Relaxed structures from a DFT study of interstitial H near the interface of amorphous ZrO2 on amorphous SiO2

They can include metastable forms and reference structures, such as a clean host or a free molecule. Learned potentials proposed many of the starting structures, and made any amorphous part.

A periodic cell (HO150Si35Zr40, charge -1), relaxed in r2SCAN:
226
Lattice="11 0 0 0 11 0 0 0 24.5741" pbc="T T T"
O 7.055 3.711 0.095
Zr 8.056 7.36 0.123
Si 8.005 2.384 0.206
Zr 3.302 10.786 0.237
O 0.761 8.739 0.526
O 1.239 3.293 0.567
O 7.032 1.266 0.929
Zr 4.328 7.599 0.919
O 9.316 2.807 1.099
Zr 10.614 4.65 1.183
O 6.248 7.994 1.237
O 1.611 0.312 1.26
O 9.036 8.742 1.397
Zr 10.79 10.402 1.351
O 8.722 5.871 1.521
Zr 7.249 10.089 1.489
O 3.977 0.888 1.897
O 3.376 9.263 1.944
O 9.011 0.151 2.032
Zr 2.236 2.143 2.118
O 0.635 5.915 2.321
O 4.16 3.373 2.54
O 3.448 6.697 2.509
Zr 5.665 1.964 2.751
O 0.188 1.494 2.965
O 7.382 3.033 3.016
O 0.205 9.159 3.005
O 5.838 10.791 2.966
Zr 9.255 1.913 3.166
Zr 7.873 5.018 3.241
O 9.816 4.152 3.262
Zr 1.674 7.689 3.274
O 7.514 9.095 3.309
Zr 9.34 8.28 3.43
O 1.587 3.542 3.461
Zr 3.73 10.468 3.564
Zr 3.952 5.06 3.74
O 5.943 5.485 3.71
O 2.553 1.033 3.978
O 8.176 0.599 4.419
Zr 0.361 5.043 4.403
O 8.361 6.654 4.389
O 10.931 7.16 4.482
O 2.731 8.797 4.572
O 5.343 1.705 4.681
O 2.19 6.014 4.657
Zr 6.711 10.064 4.911
Zr 1.129 2.012 5.073
O 9.992 2.347 5.246
O 9.21 9.112 5.341
O 4.711 10.181 5.289
O 3.847 3.864 5.4
O 7.63 4.412 5.528
O 6.163 8.143 5.547
O 0.28 0.16 5.698
O 4.458 6.277 5.687
Zr 6.516 6.176 5.835
O 1.241 3.908 5.896
O 10.165 5.344 6.12
Zr 9.204 0.358 6.152
Zr 9.816 7.353 6.317
Zr 4.143 8.38 6.269
Zr 4.445 2.176 6.44
O 2.398 1.608 6.71
Zr 9.076 3.634 6.688
Zr 2.75 5.166 6.702
O 7.294 10.646 6.779
O 8.049 6.802 7.168
O 0.474 8.068 7.226
O 8.382 1.833 7.258
Zr 0.891 10.116 7.263
O 2.822 9.72 7.449
O 3.137 7.032 7.571
O 4.877 0.537 7.657
O 5.914 2.87 7.687
O 9.845 10.311 7.831
O 3.412 3.663 8.026
O 5.1 8.729 8.033
O 0 3.036 8.101
O 1.243 5.497 8.141
O 5.828 5.767 8.163
Zr 6.767 0.965 8.35
O 8.779 4.229 8.617
Zr 1.818 2.241 8.662
O 0.942 0.414 8.805
Zr 1.646 7.399 8.944
Zr 7.783 6.057 9.088
Zr 4.011 10.346 9.123
Zr 5.082 4.001 9.382
Zr 10.813 4.613 9.374
O 9.788 6.501 9.384
Zr 4.885 7.354 9.501
O 3.358 1.296 9.661
O 8.431 1.108 9.762
O 3.165 8.496 9.796
O 0.401 8.91 9.76
O 6.071 10.455 9.77
Zr 10.106 10.748 9.844
O 3.763 5.769 10.03
O 6.934 7.61 9.968
O 5.969 2.209 10.173
O 6.846 4.647 10.317
O 1.346 3.47 10.405
O 1.034 6.24 10.643
Zr 7.959 2.919 10.697
O 9.038 9.249 10.809
O 9.822 3.724 11.037
Zr 10.393 7.64 11.098
O 10.854 0.87 11.245
O 3.991 3.643 11.175
Zr 7.038 9.372 11.217
O 5.1 8.336 11.451
O 3.857 10.578 11.456
Zr 4.184 1.677 11.593
Zr 2.549 5.061 11.672
Zr 0.204 2.586 12.08
O 8.956 6.612 12.127
Si 4.195 9.307 12.397
O 7.439 10.916 12.37
O 2.351 1.897 12.547
O 7.913 2.455 12.585
O 0.385 7.874 12.764
O 5.489 1.572 13.051
O 0.955 4.316 13.148
H 5.537 6.05 13.086
Si 7.059 1.225 13.23
O 3.292 5.892 13.198
O 7.274 8.22 13.199
O 2.969 8.672 13.222
O 5.277 9.774 13.545
Si 8.383 7.052 13.556
Si 1.82 1.396 14.031
O 0.285 1.866 13.963
O 1.905 10.814 14.116
Si 4.611 6.033 14.278
Si 0.067 7.599 14.319
O 7.75 5.874 14.449
Si 6.213 8.741 14.387
O 9.628 4.105 14.468
O 9.47 7.835 14.489
Si 0.216 4.549 14.611
Si 2.31 9.336 14.558
O 5.068 4.477 14.742
O 7.462 1.031 14.785
O 0.377 6.126 14.847
O 5.434 7.468 14.873
O 2.771 2.085 15.117
O 1.001 8.612 15.148
Si 8.412 4.719 15.374
O 7.131 9.515 15.473
O 3.607 6.254 15.717
O 3.398 9.416 15.736
Si 7.722 10.961 15.95
O 7.232 3.775 15.974
O 0.709 3.878 15.993
Si 5.595 3.883 16.131
O 9.279 0.015 16.419
O 4.946 2.423 16.499
Si 3.389 2.013 16.609
O 9.196 5.354 16.641
O 0.351 1.484 17.112
O 3.057 0.56 17.215
Si 4.2 6.215 17.203
Si 3.377 9.992 17.236
O 6.945 0.331 17.315
Si 0.916 3.012 17.33
O 5.098 4.848 17.355
O 2.518 2.998 17.565
Si 10.036 0.717 17.673
O 5.243 7.38 17.687
O 4.832 9.902 17.832
Si 8.927 5.727 18.176
O 2.4 9.103 18.159
O 3.019 6.462 18.324
O 7.588 6.553 18.287
Si 6.218 10.388 18.387
O 9.18 1.863 18.471
O 0.171 3.551 18.679
O 10.162 6.604 18.713
O 7.021 9.027 18.748
Si 6.425 7.512 18.759
O 10.352 10.597 18.806
O 8.717 4.392 19.06
Si 2.624 7.819 19.133
Si 9.712 3.158 19.298
O 5.98 0.246 19.721
O 1.259 7.556 19.91
Si 10.71 7.237 20.081
O 5.987 7.09 20.276
O 3.698 8.278 20.283
Si 9.897 10.219 20.317
O 9.944 8.616 20.469
O 8.408 10.735 20.67
Si 7.013 0.505 20.912
O 9.699 2.888 20.913
O 7.227 2.09 21.018
Si 4.76 7.522 21.243
O 10.505 6.163 21.291
O 10.899 10.955 21.361
Si 8.372 2.862 21.851
O 3.975 6.259 21.886
O 7.807 4.329 22.22
O 6.308 10.99 22.266
O 5.38 8.508 22.406
Si 0.413 0.36 22.828
O 0.988 1.892 22.815
Si 10.682 6.585 22.847
O 1.051 7.512 22.809
O 5.199 4.203 22.9
O 2.592 4.122 22.961
Si 3.881 5.141 23.067
O 1.7 10.296 23.136
Si 6.114 9.716 23.208
O 8.552 2.066 23.269
O 9.435 7.466 23.317
Si 6.687 4.625 23.364
Si 1.986 2.816 23.718
Si 1.579 8.7 23.736
O 6.756 6.166 23.76
O 10.777 5.358 23.912
O 10.414 0.061 24.035
O 7.494 9.331 23.966
O 3.168 8.641 24.067
O 3.133 1.806 24.27
O 3.905 5.925 24.476
O 5.262 10.211 24.524

A periodic cell (HO150Si35Zr40, charge -1), relaxed in r2SCAN:
226
Lattice="11 0 0 0 11 0 0 0 24.5741" pbc="T T T"
O 7.036 3.679 0.101
Zr 8.069 7.345 0.144
Si 8.005 2.362 0.216
Zr 3.309 10.781 0.216
O 1.275 3.263 0.549
O 0.769 8.734 0.538
O 7.036 1.234 0.92
Zr 4.347 7.596 0.906
O 9.32 2.78 1.098
O 1.628 0.31 1.248
Zr 10.627 4.609 1.181
O 6.269 7.986 1.261
O 9.036 8.717 1.425
Zr 10.807 10.407 1.376
O 8.735 5.797 1.453
Zr 7.256 10.07 1.505
O 3.983 0.875 1.876
O 3.378 9.24 1.939
O 9.015 0.132 2.06
Zr 2.246 2.136 2.123
O 0.617 5.913 2.31
O 4.156 3.355 2.523
O 3.454 6.676 2.475
Zr 5.667 1.953 2.73
O 0.194 1.479 2.949
O 7.391 3 3
O 0.23 9.159 3.011
O 5.854 10.79 2.952
Zr 9.258 1.893 3.187
Zr 7.872 5.002 3.185
Zr 1.698 7.68 3.248
O 9.815 4.125 3.252
O 7.537 9.118 3.349
O 1.572 3.537 3.435
Zr 9.36 8.301 3.472
Zr 3.745 10.455 3.547
Zr 3.958 5.052 3.731
O 5.948 5.471 3.652
O 2.578 1.033 3.987
O 8.375 6.636 4.302
Zr 0.346 5.046 4.376
O 8.204 0.602 4.471
O 10.962 7.169 4.495
O 2.192 6 4.625
O 2.748 8.777 4.557
O 5.348 1.68 4.66
Zr 6.732 10.095 4.934
Zr 1.123 2.018 5.058
O 9.976 2.335 5.263
O 4.734 10.157 5.253
O 3.795 3.825 5.37
O 9.267 9.093 5.394
O 7.603 4.398 5.476
O 0.267 0.163 5.581
O 4.474 6.244 5.625
O 6.195 8.149 5.559
Zr 6.535 6.177 5.792
O 1.203 3.906 5.874
O 10.135 5.327 6.064
Zr 9.221 0.38 6.233
Zr 9.909 7.344 6.336
Zr 4.194 8.343 6.253
Zr 4.402 2.128 6.399
Zr 9.02 3.634 6.648
O 2.335 1.566 6.731
Zr 2.718 5.14 6.677
O 7.351 10.65 6.802
O 8.083 6.878 7.093
Zr 1.047 10.121 7.067
O 0.561 8.101 7.242
O 2.947 9.694 7.238
O 8.457 1.827 7.446
O 4.914 0.522 7.605
O 5.867 2.899 7.573
O 3.158 7 7.554
O 10.126 10.387 7.832
O 3.346 3.665 8.021
O 5.85 5.817 8.034
O 0.021 2.953 8.139
O 1.171 5.485 8.082
O 5.106 8.79 8.079
Zr 6.747 0.957 8.422
O 8.796 4.403 8.458
O 1.471 0.111 8.826
Zr 1.77 2.153 8.768
Zr 7.82 6.174 8.999
Zr 1.675 7.304 8.978
Zr 3.8 10.416 9.039
Zr 5.14 4.053 9.183
Zr 10.756 4.587 9.35
O 9.809 6.541 9.381
Zr 4.894 7.422 9.516
O 3.542 1.465 9.62
O 8.206 10.936 9.619
O 3.148 8.528 9.749
O 7.012 7.814 9.815
Zr 10.259 10.476 9.849
O 0.46 8.751 9.87
O 6.294 2.454 10.047
O 3.664 5.832 10.002
O 5.719 10.832 9.979
O 6.691 5.016 10.311
O 1.255 3.453 10.477
O 1.038 6.084 10.631
O 10.888 1.106 10.76
Zr 7.215 9.602 10.887
O 4.142 3.617 11.008
O 9.533 3.914 10.981
O 9.255 9.138 11.079
Zr 10.433 7.473 11.204
Zr 4.493 1.595 11.416
Zr 7.541 3.494 11.416
O 5.148 8.45 11.367
O 3.66 10.625 11.464
Zr 2.588 4.871 11.55
Zr 10.752 2.572 12.062
O 9.003 6.479 12.27
Si 4.173 9.356 12.31
O 7.558 10.729 12.472
O 2.885 1.977 12.586
O 6.218 1.981 12.603
O 8.726 2.092 12.607
O 0.56 7.673 12.786
H 6.978 4.431 12.873
O 0.809 4.216 13.132
O 3.401 5.802 13.129
O 7.279 8.193 13.139
Si 7.508 1.145 13.17
O 3.03 8.616 13.202
O 5.222 9.849 13.497
Si 8.415 7.124 13.611
O 0.457 1.619 13.657
Si 2.039 1.42 13.85
O 2.261 10.859 14.125
Si 6.143 8.71 14.203
Si 0.15 7.588 14.328
O 5.268 7.37 14.444
O 9.564 7.934 14.447
O 9.516 4.184 14.456
Si 4.264 6.077 14.465
Si 2.439 9.336 14.541
Si 0.134 4.549 14.595
O 7.737 6.092 14.66
O 7.503 0.975 14.773
O 5.029 4.67 14.768
O 0.385 6.108 14.922
O 2.654 2.225 15.104
O 1.073 8.67 15.091
Si 8.349 4.806 15.422
O 6.975 9.411 15.421
O 3.469 9.291 15.799
O 0.562 3.772 15.947
O 3.417 6.356 15.85
Si 7.584 10.851 15.924
O 7.142 3.859 15.978
Si 5.521 3.969 16.141
O 4.848 2.518 16.441
O 9.095 10.858 16.53
Si 3.301 2.045 16.556
O 9.181 5.295 16.718
O 3.08 0.539 17.069
O 0.204 1.391 17.087
O 6.663 0.301 17.17
Si 0.783 2.918 17.288
Si 4.139 6.288 17.306
Si 3.331 9.972 17.255
O 4.971 4.887 17.382
O 5.277 7.421 17.539
O 2.383 2.927 17.569
Si 9.908 0.631 17.704
O 4.665 9.867 18.102
Si 8.874 5.691 18.238
O 2.275 9.148 18.167
O 7.55 6.553 18.318
Si 6.118 10.414 18.388
O 9.048 1.797 18.481
O 3.047 6.574 18.468
O 0.045 3.482 18.63
Si 6.4 7.57 18.695
O 7.006 9.079 18.661
O 10.108 6.563 18.774
O 10.284 10.557 18.859
O 8.618 4.35 19.101
Si 2.538 7.935 19.22
Si 9.608 3.097 19.292
O 6.012 0.318 19.697
O 1.165 7.617 19.941
Si 10.636 7.227 20.133
O 5.854 7.186 20.177
O 3.575 8.389 20.398
Si 9.841 10.19 20.375
O 9.832 8.583 20.521
O 8.371 10.738 20.743
Si 6.983 0.523 20.946
O 9.663 2.837 20.905
O 7.182 2.107 21.074
Si 4.692 7.568 21.243
O 10.492 6.135 21.326
O 10.878 10.909 21.388
O 3.959 6.256 21.846
Si 8.361 2.856 21.879
O 7.83 4.333 22.253
O 6.237 10.973 22.263
O 5.39 8.48 22.415
Si 0.406 0.344 22.845
O 0.981 1.876 22.803
O 1.061 7.49 22.823
O 2.604 4.106 22.936
O 5.209 4.216 22.877
Si 10.7 6.555 22.879
Si 3.88 5.141 23.04
O 1.693 10.28 23.138
Si 6.114 9.696 23.22
O 8.557 2.046 23.28
Si 6.688 4.622 23.383
O 9.46 7.44 23.354
Si 2.006 2.792 23.692
Si 1.581 8.687 23.745
O 6.751 6.159 23.789
O 10.813 5.312 23.912
O 7.505 9.321 23.956
O 10.413 0.055 24.058
O 3.173 8.634 24.056
O 3.161 1.767 24.195
O 3.904 5.935 24.441
O 5.266 10.164 24.545

A periodic cell (HO150Si35Zr40, charge -1), relaxed in r2SCAN:
226
Lattice="11 0 0 0 11 0 0 0 24.5741" pbc="T T T"
O 5.282 10.191 0
O 7.05 3.678 0.077
Zr 8.094 7.342 0.122
Si 8.028 2.367 0.188
Zr 3.302 10.785 0.194
O 1.278 3.246 0.528
O 0.751 8.706 0.459
O 7.057 1.242 0.904
Zr 4.362 7.617 0.896
O 9.352 2.795 1.055
O 1.613 0.307 1.211
Zr 10.667 4.644 1.169
O 6.294 7.982 1.25
Zr 10.81 10.352 1.291
O 8.777 5.788 1.408
O 9.072 8.699 1.421
Zr 7.3 10.073 1.502
O 3.972 0.886 1.849
O 3.366 9.24 1.932
O 9.07 0.153 1.999
Zr 2.243 2.136 2.116
O 0.654 5.936 2.324
O 4.193 3.366 2.476
O 3.487 6.698 2.478
Zr 5.696 1.955 2.646
O 7.428 2.999 2.946
O 5.853 10.785 2.906
O 0.261 1.526 2.967
O 0.272 9.153 2.977
Zr 9.326 1.916 3.148
Zr 7.903 4.978 3.13
O 9.861 4.154 3.235
Zr 1.746 7.695 3.271
O 1.65 3.578 3.44
O 7.614 9.183 3.352
Zr 9.418 8.307 3.488
Zr 3.749 10.465 3.541
O 5.974 5.497 3.585
Zr 3.988 5.043 3.688
O 2.62 1.062 3.976
O 8.358 6.663 4.239
O 8.289 0.616 4.417
Zr 0.407 5.064 4.402
O 10.992 7.173 4.54
O 5.469 1.69 4.598
O 2.26 6.025 4.64
O 2.788 8.81 4.562
Zr 6.729 10.186 4.882
Zr 1.193 2.047 5.085
O 10.075 2.381 5.225
O 3.905 3.872 5.344
O 4.729 10.259 5.273
O 7.66 4.435 5.39
O 9.348 9.08 5.412
O 6.214 8.243 5.461
Zr 6.626 6.29 5.63
O 0.39 0.18 5.726
O 4.578 6.293 5.688
O 1.313 3.943 5.894
O 10.202 5.35 6.11
Zr 9.325 0.338 6.159
Zr 4.537 2.169 6.329
Zr 4.219 8.433 6.294
Zr 9.946 7.364 6.434
Zr 9.043 3.667 6.599
O 2.48 1.645 6.699
Zr 2.842 5.207 6.692
O 7.392 10.639 6.74
O 8.057 6.775 7.113
O 8.521 1.824 7.247
O 0.602 8.089 7.315
Zr 1.042 10.127 7.29
O 2.976 9.829 7.367
O 6.069 2.887 7.468
O 3.207 7.071 7.584
O 4.95 0.625 7.653
O 9.976 10.325 7.857
O 3.537 3.705 7.973
O 5.199 8.736 8.015
O 1.333 5.493 8.148
O 0.108 3 8.164
Zr 6.894 0.968 8.3
O 5.791 5.779 8.354
O 8.869 4.29 8.501
Zr 1.936 2.292 8.63
O 1.136 0.387 8.886
Zr 7.804 6.064 9.093
Zr 1.791 7.339 9.107
Zr 5.317 3.893 9.204
Zr 4.091 10.508 9.159
Zr 10.858 4.635 9.336
O 9.808 6.558 9.303
Zr 4.895 7.445 9.513
O 8.515 0.986 9.718
O 3.476 1.48 9.724
O 3.212 8.723 9.729
O 6.143 10.448 9.679
O 0.485 8.85 9.892
Zr 10.23 10.702 9.876
O 6.212 2.195 9.958
O 6.933 7.607 10.014
O 3.43 6.176 10.143
O 7.039 4.573 10.295
O 1.48 3.464 10.484
Zr 8.078 2.804 10.703
O 0.919 6.117 10.674
O 9.093 9.255 10.849
O 4.188 3.853 10.89
O 9.886 3.741 10.981
Zr 10.403 7.574 11.113
Zr 7.083 9.424 11.136
O 10.641 0.938 11.315
O 3.992 10.784 11.449
O 5.083 8.459 11.495
Zr 3.918 1.976 11.747
Zr 2.625 5.065 11.698
Zr 0.253 2.627 12.061
O 8.87 6.615 12.066
O 7.242 10.961 12.335
Si 4.181 9.496 12.391
O 2.092 1.45 12.573
O 7.877 2.453 12.604
H 3.115 3.496 12.776
O 0.415 7.631 12.807
O 5.394 1.765 13.032
Si 6.927 1.276 13.209
O 0.84 4.345 13.205
O 7.238 8.266 13.175
O 2.845 8.98 13.158
O 3.385 6.071 13.27
Si 8.331 7.069 13.496
O 5.186 9.85 13.651
O 0.127 1.996 14.013
Si 1.542 1.252 14.108
O 7.61 5.894 14.335
Si 6.138 8.746 14.325
Si 0.044 7.425 14.355
O 9.45 7.773 14.446
O 1.339 10.713 14.443
O 9.473 4.105 14.587
Si 4.263 6.158 14.609
O 5.314 7.407 14.617
Si 2.154 9.346 14.587
Si 0.086 4.429 14.666
O 7.317 0.978 14.758
O 4.982 4.71 14.809
O 0.252 5.992 15.015
O 2.653 1.871 15.098
O 1.052 8.353 15.19
Si 8.258 4.825 15.372
O 7.03 9.428 15.491
O 3.301 9.469 15.723
Si 7.591 10.913 15.918
O 7.106 3.838 15.959
O 3.501 6.417 16.041
O 0.568 3.755 16.061
Si 5.493 3.919 16.13
O 4.868 2.439 16.303
O 9.144 10.948 16.405
Si 3.357 1.938 16.547
O 8.861 5.643 16.633
O 0.326 1.316 17.105
O 6.758 0.303 17.25
O 3.25 0.533 17.314
Si 0.875 2.853 17.342
Si 3.378 9.944 17.255
O 4.937 4.721 17.443
Si 4.291 6.216 17.448
O 2.483 2.909 17.505
Si 9.975 0.585 17.646
O 5.604 7.152 17.616
O 4.819 9.62 17.851
Si 8.958 5.711 18.227
O 2.366 9.132 18.217
Si 6.162 10.308 18.354
O 9.143 1.728 18.465
O 3.277 6.612 18.642
O 0.2 3.343 18.737
O 10.33 6.432 18.675
O 7.11 9.034 18.686
O 10.28 10.452 18.764
O 8.756 4.252 18.868
O 7.81 6.569 18.899
Si 6.555 7.52 18.867
Si 9.697 3.027 19.269
Si 2.631 7.955 19.306
O 5.921 0.146 19.701
O 1.242 7.579 19.955
Si 10.712 7.159 20.065
O 5.841 7.263 20.292
Si 9.841 10.116 20.292
O 9.872 8.507 20.42
O 3.584 8.487 20.524
O 8.362 10.656 20.664
Si 6.964 0.427 20.89
O 9.632 2.833 20.885
O 7.174 2.015 20.987
O 10.517 6.097 21.283
Si 4.676 7.606 21.345
O 10.862 10.873 21.311
Si 8.309 2.805 21.824
O 3.925 6.277 21.883
O 7.753 4.278 22.18
O 6.259 10.93 22.251
O 5.39 8.45 22.55
Si 0.399 0.322 22.768
O 0.969 1.86 22.757
Si 10.713 6.55 22.831
O 1.075 7.484 22.761
O 2.583 4.108 22.933
O 5.18 4.222 22.896
Si 3.853 5.147 23.062
O 1.692 10.27 23.073
O 8.524 2.025 23.239
O 9.463 7.429 23.302
Si 6.134 9.703 23.264
Si 6.676 4.61 23.358
Si 1.99 2.773 23.66
Si 1.589 8.682 23.683
O 6.786 6.144 23.765
O 10.846 5.332 23.894
O 10.409 0.029 23.984
O 3.172 8.648 24.041
O 7.539 9.343 23.979
O 3.157 1.747 24.134
O 3.891 5.94 24.464

A periodic cell (HO150Si35Zr40, charge +1), relaxed in r2SCAN:
226
Lattice="11 0 0 0 11 0 0 0 24.5741" pbc="T T T"
O 7.006 3.699 0.078
Zr 8.002 7.375 0.089
Si 7.965 2.383 0.176
Zr 3.227 10.791 0.262
O 0.671 8.711 0.491
O 1.139 3.302 0.567
Zr 4.277 7.605 0.912
O 7.011 1.276 0.958
O 9.276 2.814 1.067
Zr 10.566 4.699 1.178
O 6.195 8.027 1.218
O 1.534 0.308 1.31
Zr 10.728 10.359 1.293
O 8.985 8.74 1.412
O 8.661 5.883 1.49
Zr 7.221 10.101 1.503
O 3.931 0.898 1.903
O 3.308 9.268 1.982
O 9.006 0.159 2.059
Zr 2.201 2.178 2.091
O 0.581 5.979 2.339
O 4.166 3.388 2.504
O 3.411 6.716 2.525
Zr 5.652 1.979 2.709
O 0.186 1.643 3.014
O 7.352 3.069 3.018
O 0.18 9.18 3
O 5.796 10.804 2.98
Zr 9.223 1.961 3.14
O 9.781 4.2 3.247
Zr 7.821 5.066 3.212
Zr 1.666 7.745 3.296
O 7.48 9.124 3.334
O 1.643 3.644 3.431
Zr 9.318 8.325 3.463
Zr 3.699 10.497 3.58
Zr 3.918 5.06 3.698
O 5.898 5.52 3.701
O 2.562 1.096 4.005
O 8.145 0.649 4.429
Zr 0.335 5.1 4.384
O 8.322 6.687 4.389
O 10.922 7.221 4.526
O 2.717 8.834 4.629
O 5.358 1.713 4.674
O 2.18 6.051 4.689
Zr 6.69 10.122 4.911
Zr 1.08 2.082 5.01
O 9.932 2.422 5.252
O 4.681 10.232 5.335
O 3.838 3.87 5.391
O 9.16 9.151 5.388
O 7.55 4.452 5.538
O 0.217 0.24 5.607
O 6.156 8.213 5.606
O 4.452 6.332 5.721
O 1.224 3.918 5.882
Zr 6.53 6.239 5.864
O 10.123 5.383 6.075
Zr 9.182 0.448 6.156
Zr 4.159 8.419 6.313
Zr 4.415 2.154 6.37
Zr 9.827 7.417 6.358
O 2.324 1.502 6.745
Zr 9.013 3.729 6.65
Zr 2.762 5.21 6.653
O 7.278 10.722 6.81
O 8.069 6.856 7.218
O 0.44 8.345 7.21
Zr 0.97 10.407 7.226
O 8.401 1.912 7.315
O 5.915 2.87 7.628
O 2.761 9.601 7.575
O 4.796 0.595 7.723
O 3.303 6.961 7.76
O 1.16 5.703 7.905
O 9.955 10.521 7.88
O 3.421 3.7 8.004
O 5.075 8.804 8.1
O 0.133 3.072 8.195
O 5.905 5.755 8.171
Zr 6.768 1 8.331
O 8.921 4.397 8.579
Zr 1.928 2.297 8.675
Zr 1.618 7.602 8.757
O 1.07 0.448 8.964
Zr 5.222 4.069 9.236
Zr 7.908 6.175 9.22
Zr 4.037 10.371 9.189
Zr 10.93 4.732 9.283
O 9.938 6.715 9.281
Zr 4.803 7.32 9.511
O 6.095 10.53 9.728
O 8.386 1.13 9.799
O 3.419 1.455 9.812
O 6.827 7.7 9.877
O 3.145 8.487 9.887
Zr 10.169 10.783 9.913
O 0.442 8.989 9.98
O 3.976 5.555 10.237
O 5.898 2.383 10.291
O 6.965 4.656 10.281
O 1.131 6.288 10.375
O 1.525 3.617 10.465
Zr 8.038 2.928 10.74
O 9.074 9.248 10.827
O 9.922 3.793 11.006
Zr 10.514 7.613 11.105
Zr 7.055 9.406 11.104
O 10.703 0.981 11.377
O 8.719 6.492 11.535
O 5.081 8.352 11.491
O 4.061 10.671 11.485
Zr 4.165 1.756 11.708
Zr 2.43 5.437 11.883
Zr 0.37 2.707 11.961
O 3.851 3.797 12.203
Si 4.219 9.367 12.434
O 7.33 10.87 12.385
O 2.251 1.622 12.603
O 7.895 2.436 12.605
O 0.943 6.997 12.6
H 4.376 3.999 13
O 7.286 8.108 13.033
Si 8.377 6.882 13.06
O 2.791 9.039 13.101
O 5.491 1.587 13.155
O 1.093 4.36 13.167
Si 7.061 1.196 13.261
O 3.517 6.274 13.353
O 9.767 7.621 13.532
O 5.248 9.636 13.69
Si 1.7 1.38 14.13
O 0.361 2.319 14.117
O 7.873 5.756 14.067
Si 0.266 7.134 14.074
Si 6.339 8.623 14.313
O 1.297 10.843 14.335
Si 2.049 9.428 14.496
O 9.582 3.932 14.665
Si 0.226 4.139 14.691
Si 4.381 6.194 14.705
O 7.551 0.937 14.779
O 4.945 4.65 14.789
O 5.601 7.279 14.795
O 0.234 5.815 14.932
O 0.923 8.351 14.875
O 2.82 1.853 15.165
Si 8.385 4.804 15.301
O 7.354 9.35 15.337
O 3.148 9.493 15.654
O 7.16 3.9 15.866
Si 7.884 10.819 15.878
Si 5.563 3.896 16.119
O 3.57 6.444 16.093
O 0.736 3.782 16.2
O 9.446 10.892 16.323
O 5.017 2.391 16.351
O 8.86 5.767 16.517
Si 3.505 1.89 16.636
O 0.521 1.296 17.149
Si 3.498 9.89 17.17
O 7.117 0.131 17.256
O 3.353 0.474 17.364
O 5.003 4.705 17.416
O 5.051 9.625 17.411
Si 1.042 2.83 17.459
Si 4.248 6.139 17.546
Si 10.153 0.553 17.636
O 2.655 2.878 17.595
O 5.447 7.146 17.899
Si 8.99 5.728 18.13
O 2.608 9.014 18.178
Si 6.281 10.2 18.254
O 9.28 1.696 18.405
O 8.928 4.211 18.637
O 10.302 6.523 18.633
O 3.128 6.408 18.681
O 7.097 8.908 18.79
O 10.383 10.422 18.773
O 0.342 3.266 18.858
O 7.75 6.396 18.861
Si 6.553 7.405 19.034
Si 9.777 3.002 19.236
Si 2.664 7.852 19.306
O 5.906 0.094 19.543
O 1.219 7.686 19.932
Si 10.697 7.209 20.044
Si 9.836 10.133 20.278
O 9.828 8.526 20.432
O 5.973 7.143 20.52
O 3.684 8.364 20.471
O 8.349 10.699 20.557
Si 6.907 0.391 20.777
O 9.532 2.853 20.838
O 7.082 1.979 20.944
O 10.503 6.134 21.256
O 10.814 10.89 21.338
Si 4.697 7.531 21.427
Si 8.208 2.785 21.779
O 3.862 6.249 21.943
O 7.642 4.254 22.139
O 6.195 10.832 22.111
O 5.291 8.42 22.664
Si 0.335 0.344 22.793
O 0.907 1.88 22.789
Si 10.634 6.591 22.813
O 1.001 7.524 22.774
O 5.099 4.19 22.945
O 2.491 4.118 22.979
Si 3.782 5.121 23.115
O 1.633 10.301 23.131
O 8.431 2.027 23.219
Si 6.608 4.6 23.347
O 9.373 7.466 23.27
Si 6.053 9.729 23.252
Si 1.874 2.812 23.718
O 6.732 6.138 23.747
Si 1.514 8.703 23.716
O 10.731 5.387 23.905
O 10.337 0.061 24.006
O 7.457 9.393 23.993
O 3.091 8.664 24.103
O 3.016 1.822 24.324
O 3.826 5.915 24.52
O 5.21 10.315 24.529
